Relaxed structures: MgCl2 on HgI2

In the stack, the two sheets are strained by up to about 3% to share a cell.

The stack (Cl36Hg11I22Mg18), relaxed in r2SCAN+rVV10:
87
Lattice="9.6632 0 0 -4.0009 21.3877 0 0 0 23.9393" pbc="T T F"
I 7.724 0.97 6.992
I 3.846 2.914 6.992
I -0.031 4.858 6.992
I 5.755 6.802 6.991
I 1.878 8.747 6.992
I -2 10.691 6.992
I 3.787 12.635 6.991
I -0.092 14.58 6.99
I 5.692 16.524 6.991
I 1.814 18.469 6.991
I -2.062 20.414 6.992
Hg 0 -0.002 8.796
Hg 5.785 1.944 8.796
Hg 1.908 3.887 8.796
Hg 7.694 5.83 8.795
Hg 3.817 7.775 8.795
Hg -0.062 9.719 8.796
Hg 5.724 11.664 8.797
Hg 1.846 13.607 8.794
Hg -2.031 15.552 8.792
Hg 3.754 17.495 8.794
Hg -0.123 19.44 8.795
I 4.828 0 10.6
I 0.954 1.943 10.607
I 6.74 3.887 10.607
I 2.861 5.83 10.606
I -1.015 7.773 10.605
I 4.775 9.718 10.599
I 0.896 11.666 10.595
I 6.679 13.613 10.601
I 2.8 15.551 10.604
I -1.079 17.491 10.598
I 4.704 19.439 10.593
Cl 2.385 0.562 14.195
Cl 8.6 1.754 14.192
Cl 5.157 2.941 14.196
Cl 1.717 4.128 14.193
Cl 7.936 5.321 14.192
Cl 4.494 6.509 14.196
Cl 1.052 7.694 14.193
Cl 7.266 8.886 14.195
Cl 3.82 10.074 14.208
Cl 0.38 11.254 14.211
Cl 6.6 12.443 14.201
Cl 3.158 13.635 14.195
Cl -0.283 14.822 14.189
Cl 5.935 16.014 14.188
Cl 2.492 17.204 14.197
Cl -0.949 18.392 14.207
Cl 5.272 19.578 14.211
Cl 1.829 20.763 14.206
Mg 0.31 0.181 15.55
Mg -0.358 3.744 15.548
Mg -1.025 7.31 15.548
Mg -1.692 10.873 15.55
Mg -2.358 14.439 15.548
Mg -3.025 18.003 15.55
Mg 6.525 1.37 15.574
Mg 3.092 2.542 15.574
Mg 5.857 4.935 15.573
Mg 2.425 6.108 15.574
Mg 5.191 8.499 15.574
Mg 1.759 9.67 15.577
Mg 4.523 12.064 15.575
Mg 1.092 13.237 15.575
Mg 3.857 15.629 15.573
Mg 0.425 16.801 15.575
Mg 3.189 19.193 15.575
Mg -0.242 20.366 15.576
Cl 4.458 0.961 16.935
Cl 1.013 2.149 16.932
Cl 7.234 3.34 16.931
Cl 3.79 4.525 16.934
Cl 0.346 5.713 16.931
Cl 6.568 6.904 16.932
Cl 3.124 8.089 16.936
Cl -0.321 9.277 16.933
Cl 5.901 10.468 16.933
Cl 2.457 11.655 16.936
Cl -0.988 12.844 16.932
Cl 5.234 14.034 16.931
Cl 1.79 15.219 16.934
Cl -1.654 16.406 16.931
Cl 4.567 17.597 16.932
Cl 1.124 18.783 16.936
Cl -2.321 19.972 16.934
Cl 3.9 21.163 16.933
